Relaxed surfaces of La2B9AgAl (I4/mmm)

Miller indices refer to the conventional cell with roughly a = 4.2 Å, c = 36.4 Å. A slab's termination, or an adsorbate's site, needn't be the most stable one. Unless it was free, the lattice is the bulk crystal's, which may come from another functional.

A (001) slab with Ag2Al2La2 beyond the crystal's formula (Ag4Al4B18La6), relaxed in r2SCAN:
32
Lattice="4.1481 0 0 0 4.1481 0 0 0 40.7386" pbc="T T F"
La 0 0 8.426
Ag 2.074 2.074 9.362
Al 2.074 0 11.111
Al 0 2.074 11.111
Ag 0 0 12.714
La 2.074 2.074 14.274
B 0 0 14.935
B 1.243 0 16.206
B 2.905 0 16.206
B 0 1.243 16.206
B 0 2.905 16.206
B 0 0 17.46
La 2.074 2.074 18.262
B 0 0 19.123
B 1.243 0 20.369
B 2.905 0 20.369
B 0 1.243 20.369
B 0 2.905 20.369
B 0 0 21.615
La 2.074 2.074 22.477
B 0 0 23.279
B 1.243 0 24.533
B 2.905 0 24.533
B 0 1.243 24.533
B 0 2.905 24.533
B 0 0 25.804
La 2.074 2.074 26.465
Ag 0 0 28.025
Al 2.074 0 29.627
Al 0 2.074 29.627
Ag 2.074 2.074 31.377
La 0 0 32.312

A (001) slab with B6La2 beyond the crystal's formula (Ag2Al2B24La6), relaxed in r2SCAN:
34
Lattice="4.1481 0 0 0 4.1481 0 0 0 38.5151" pbc="T T F"
La 0 0 8.145
B 2.074 2.074 8.608
B 2.074 0.832 9.916
B 0.832 2.074 9.916
B 3.316 2.074 9.916
B 2.074 3.316 9.916
B 2.074 2.074 11.179
La 0 0 11.981
B 2.074 2.074 12.842
B 2.074 0.833 14.097
B 0.833 2.074 14.097
B 3.315 2.074 14.097
B 2.074 3.315 14.097
B 2.074 2.074 15.364
La 0 0 16.091
Ag 2.074 2.074 17.591
Al 2.074 0 19.258
Al 0 2.074 19.258
Ag 0 0 20.924
La 2.074 2.074 22.424
B 0 0 23.151
B 1.241 0 24.419
B 2.907 0 24.419
B 0 1.241 24.419
B 0 2.907 24.419
B 0 0 25.673
La 2.074 2.074 26.534
B 0 0 27.336
B 1.242 0 28.599
B 2.906 0 28.599
B 0 1.242 28.599
B 0 2.906 28.599
B 0 0 29.907
La 2.074 2.074 30.37

A (001) slab with AgAlB3La2 beyond the crystal's formula (Ag4Al4B30La8), relaxed in r2SCAN:
46
Lattice="4.1481 0 0 0 4.1481 0 0 0 48.8112" pbc="T T F"
La 0 0 8.081
B 2.074 2.074 8.562
B 2.074 0.833 9.876
B 0.833 2.074 9.876
B 3.316 2.074 9.876
B 2.074 3.316 9.876
B 2.074 2.074 11.158
La 0 0 11.823
Ag 2.074 2.074 13.4
Al 2.074 0 15.068
Al 0 2.074 15.068
Ag 0 0 16.741
La 2.074 2.074 18.267
B 0 0 18.969
B 1.242 0 20.241
B 2.906 0 20.241
B 0 1.242 20.241
B 0 2.906 20.241
B 0 0 21.495
La 2.074 2.074 22.311
B 0 0 23.159
B 1.243 0 24.406
B 2.905 0 24.406
B 0 1.243 24.406
B 0 2.905 24.406
B 0 0 25.652
La 2.074 2.074 26.5
B 0 0 27.316
B 1.242 0 28.571
B 2.906 0 28.571
B 0 1.242 28.571
B 0 2.906 28.571
B 0 0 29.842
La 2.074 2.074 30.544
Ag 0 0 32.071
Al 2.074 0 33.744
Al 0 2.074 33.744
Ag 2.074 2.074 35.411
La 0 0 36.988
B 2.074 2.074 37.653
B 2.074 0.833 38.935
B 0.833 2.074 38.935
B 3.316 2.074 38.935
B 2.074 3.316 38.935
B 2.074 2.074 40.249
La 0 0 40.731

A (001) slab with B18La4 beyond the crystal's formula (Ag2Al2B36La8), relaxed in r2SCAN:
48
Lattice="4.1481 0 0 0 4.1481 0 0 0 46.5877" pbc="T T F"
La 0 0 8.013
B 2.074 2.074 8.476
B 2.074 0.831 9.786
B 0.831 2.074 9.786
B 3.317 2.074 9.786
B 2.074 3.317 9.786
B 2.074 2.074 11.048
La 0 0 11.83
B 2.074 2.074 12.711
B 2.074 0.831 13.957
B 0.831 2.074 13.957
B 3.317 2.074 13.957
B 2.074 3.317 13.957
B 2.074 2.074 15.202
La 0 0 16.071
B 2.074 2.074 16.868
B 2.074 0.832 18.123
B 0.832 2.074 18.123
B 3.316 2.074 18.123
B 2.074 3.316 18.123
B 2.074 2.074 19.395
La 0 0 20.091
Ag 2.074 2.074 21.623
Al 2.074 0 23.294
Al 0 2.074 23.294
Ag 0 0 24.964
La 2.074 2.074 26.497
B 0 0 27.193
B 1.242 0 28.464
B 2.906 0 28.464
B 0 1.242 28.464
B 0 2.906 28.464
B 0 0 29.72
La 2.074 2.074 30.516
B 0 0 31.385
B 1.243 0 32.63
B 2.905 0 32.63
B 0 1.243 32.63
B 0 2.905 32.63
B 0 0 33.876
La 2.074 2.074 34.758
B 0 0 35.539
B 1.243 0 36.801
B 2.905 0 36.801
B 0 1.243 36.801
B 0 2.905 36.801
B 0 0 38.111
La 2.074 2.074 38.574
